Relaxed structures: Sr2AlTaO6

In Sr2AlTaO6, one Sr atom in 8 was replaced by Na, Ba or Lu. All runs used one cell of 40 atoms, in which the atoms and the lattice relaxed.

Na substituting for Sr in Sr2AlTaO6 (Fm-3m), 1 in 8, relaxed in r2SCAN:
{"group": "P-43m", "cell": {"a": 7.773}, "sites": [["Al", "4e", 0.2497, 0.2497, 0.7503], ["Na", "1a", 0, 0, 0], ["O", "12i", 0.0052, 0.2523, 0.7477], ["O", "12i", 0.2501, 0.2501, 0.5039], ["Sr", "1b", 0.5, 0.5, 0.5], ["Sr", "3c", 0, 0.5, 0.5], ["Sr", "3d", 0, 0, 0.5], ["Ta", "4e", 0.247, 0.247, 0.247]]}

Na substituting for Sr in Sr2AlTaO6 (Fm-3m), 1 in 8, relaxed in PBEsol:
{"group": "P-43m", "cell": {"a": 7.758}, "sites": [["Al", "4e", 0.2499, 0.2499, 0.7501], ["Na", "1a", 0, 0, 0], ["O", "12i", 0.0053, 0.2527, 0.7473], ["O", "12i", 0.2503, 0.2503, 0.504], ["Sr", "1b", 0.5, 0.5, 0.5], ["Sr", "3c", 0, 0.5, 0.5], ["Sr", "3d", 0, 0, 0.5], ["Ta", "4e", 0.2473, 0.2473, 0.2473]]}

Na substituting for Sr in Sr2AlTaO6 (Fm-3m), 1 in 8, relaxed in r2SCAN+rVV10:
{"group": "P-43m", "cell": {"a": 7.755}, "sites": [["Al", "4e", 0.2498, 0.2498, 0.7502], ["Na", "1a", 0, 0, 0], ["O", "12i", 0.0054, 0.2523, 0.7477], ["O", "12i", 0.2501, 0.2501, 0.5041], ["Sr", "1b", 0.5, 0.5, 0.5], ["Sr", "3c", 0, 0.5, 0.5], ["Sr", "3d", 0, 0, 0.5], ["Ta", "4e", 0.247, 0.247, 0.247]]}

Ba substituting for Sr in Sr2AlTaO6 (Fm-3m), 1 in 8, relaxed in r2SCAN:
{"group": "P-43m", "cell": {"a": 7.811}, "sites": [["Al", "4e", 0.2509, 0.2509, 0.7491], ["Ba", "1a", 0, 0, 0], ["O", "12i", 0.0037, 0.253, 0.747], ["O", "12i", 0.2511, 0.2511, 0.5043], ["Sr", "1b", 0.5, 0.5, 0.5], ["Sr", "3c", 0, 0.5, 0.5], ["Sr", "3d", 0, 0, 0.5], ["Ta", "4e", 0.2516, 0.2516, 0.2516]]}

Ba substituting for Sr in Sr2AlTaO6 (Fm-3m), 1 in 8, relaxed in PBEsol:
{"group": "P-43m", "cell": {"a": 7.791}, "sites": [["Al", "4e", 0.2507, 0.2507, 0.7493], ["Ba", "1a", 0, 0, 0], ["O", "12i", 0.0039, 0.2528, 0.7472], ["O", "12i", 0.2509, 0.2509, 0.5045], ["Sr", "1b", 0.5, 0.5, 0.5], ["Sr", "3c", 0, 0.5, 0.5], ["Sr", "3d", 0, 0, 0.5], ["Ta", "4e", 0.2515, 0.2515, 0.2515]]}

Ba substituting for Sr in Sr2AlTaO6 (Fm-3m), 1 in 8, relaxed in r2SCAN+rVV10:
{"group": "P-43m", "cell": {"a": 7.791}, "sites": [["Al", "4e", 0.2509, 0.2509, 0.7491], ["Ba", "1a", 0, 0, 0], ["O", "12i", 0.0039, 0.2531, 0.7469], ["O", "12i", 0.251, 0.251, 0.5045], ["Sr", "1b", 0.5, 0.5, 0.5], ["Sr", "3c", 0, 0.5, 0.5], ["Sr", "3d", 0, 0, 0.5], ["Ta", "4e", 0.2515, 0.2515, 0.2515]]}

Lu substituting for Sr in Sr2AlTaO6 (Fm-3m), 1 in 8, relaxed in r2SCAN (doubtful: the result may have an error that comes from the set-up or the analysis):
40
Lattice="0.0003 -7.8026 -0.0001 -0.0089 0.0001 7.7553 -7.7558 0.0003 0.0089" pbc="T T T"
Al 0.001 -7.802 0
O -1.887 -7.622 0.006
O -1.977 -4.057 0.002
Ta -7.728 -3.894 0.036
Al -3.896 -3.912 0.017
O -5.857 -0.087 0.091
O -4.129 -5.81 0.247
O -7.499 -5.878 0.264
Lu -5.819 -6.312 1.941
Sr -1.943 -5.82 1.938
O -3.862 -3.721 1.893
Sr -5.822 -2.01 1.942
Sr -1.944 -1.956 1.938
O -7.707 -0.084 1.906
O -0.026 -3.719 1.982
O -3.935 -0.084 1.978
O -4.142 -5.878 3.621
O -7.517 -5.809 3.637
Ta -3.915 -3.893 3.848
O -5.785 -0.084 3.793
O -1.999 -7.624 3.868
O -1.91 -4.055 3.873
Al -7.747 -3.912 3.868
O -5.87 -3.72 3.916
Al -3.888 0.001 3.875
Ta -0.032 -0.003 3.898
O -0.135 -1.967 4.004
O -3.766 -1.897 3.998
O -3.923 -7.626 5.764
Sr -5.826 -5.809 5.819
Sr -1.947 -5.811 5.815
O -0.019 -4.057 5.778
Sr -1.947 -2.032 5.816
Sr -5.826 -1.948 5.819
O -7.728 -7.625 5.875
O -3.877 -4.057 5.852
O -3.759 -1.968 7.627
O -0.132 -1.897 7.631
O -5.782 -3.719 7.723
Ta -3.864 -0.004 7.732

Lu substituting for Sr in Sr2AlTaO6 (Fm-3m), 1 in 8, relaxed in PBEsol (doubtful: the result may have an error that comes from the set-up or the analysis):
40
Lattice="-0.0001 -7.7741 0.0001 -0.0081 -0.0001 7.7378 -7.7427 -0.0001 0.0081" pbc="T T T"
O -1.974 -4.058 0.011
Ta -7.716 -3.879 0.035
Al -3.89 -3.898 0.016
O -5.847 -0.107 0.118
O -7.468 -5.856 0.283
O -4.143 -5.789 0.269
Lu -5.812 -6.307 1.937
Sr -1.94 -5.804 1.933
O -3.86 -3.683 1.888
Sr -5.811 -2.009 1.937
Sr -1.94 -1.956 1.933
O -7.724 -0.103 1.902
O -0.02 -3.684 1.978
O -3.898 -0.104 1.972
O -4.155 -5.856 3.591
O -7.48 -5.789 3.606
Ta -3.907 -3.879 3.839
O -5.776 -0.107 3.756
Al -3.88 -7.772 3.867
O -1.995 -7.572 3.882
O -1.906 -4.058 3.855
Al -7.733 -3.898 3.858
O -5.86 -3.684 3.925
Ta -0.033 -0.003 3.889
O -0.152 -1.961 4.013
O -3.74 -1.89 4.01
O -3.944 -7.576 5.752
Sr -5.815 -5.773 5.806
Sr -1.944 -5.789 5.802
O -3.858 -4.063 5.839
O -0.03 -4.063 5.765
Sr -1.944 -2.04 5.802
Sr -5.815 -1.932 5.806
O -7.688 -7.577 5.86
O -3.737 -1.961 7.59
O -0.148 -1.89 7.594
Al -0.008 -7.772 7.737
O -1.894 -7.572 7.722
O -5.771 -3.685 7.687
Ta -3.855 -0.003 7.714

Lu substituting for Sr in Sr2AlTaO6 (Fm-3m), 1 in 8, relaxed in r2SCAN+rVV10 (doubtful: the result may have an error that comes from the set-up or the analysis):
40
Lattice="-0.0001 -7.7787 0 -0.0086 0 7.7366 -7.7374 -0.0001 0.0086" pbc="T T T"
Al 0 -7.777 0
O -1.882 -7.598 0.007
Ta -7.711 -3.882 0.035
Al -3.886 -3.9 0.016
O -5.844 -0.09 0.087
O -4.122 -5.79 0.25
O -7.48 -5.863 0.266
Lu -5.808 -6.279 1.938
Sr -1.939 -5.803 1.932
O -3.852 -3.709 1.888
Sr -5.808 -2.001 1.938
Sr -1.94 -1.947 1.933
O -7.69 -0.09 1.9
O -0.027 -3.706 1.978
O -3.925 -0.088 1.974
O -4.134 -5.862 3.611
O -7.495 -5.79 3.623
Ta -3.904 -3.881 3.84
O -5.771 -0.087 3.786
Al -3.878 -7.777 3.866
O -1.996 -7.599 3.859
O -1.905 -4.045 3.866
Al -7.729 -3.9 3.859
O -5.857 -3.709 3.905
Ta -0.031 -0.004 3.888
O -0.136 -1.965 3.997
O -3.755 -1.89 3.99
O -3.913 -7.601 5.749
Sr -5.812 -5.793 5.805
Sr -1.943 -5.797 5.8
O -3.869 -4.047 5.839
O -0.018 -4.049 5.763
Sr -1.943 -2.021 5.802
Sr -5.812 -1.941 5.805
O -7.711 -7.599 5.862
O -3.748 -1.966 7.607
O -0.133 -1.89 7.61
O -1.982 -4.047 7.737
O -5.767 -3.708 7.706
Ta -3.856 -0.004 7.714
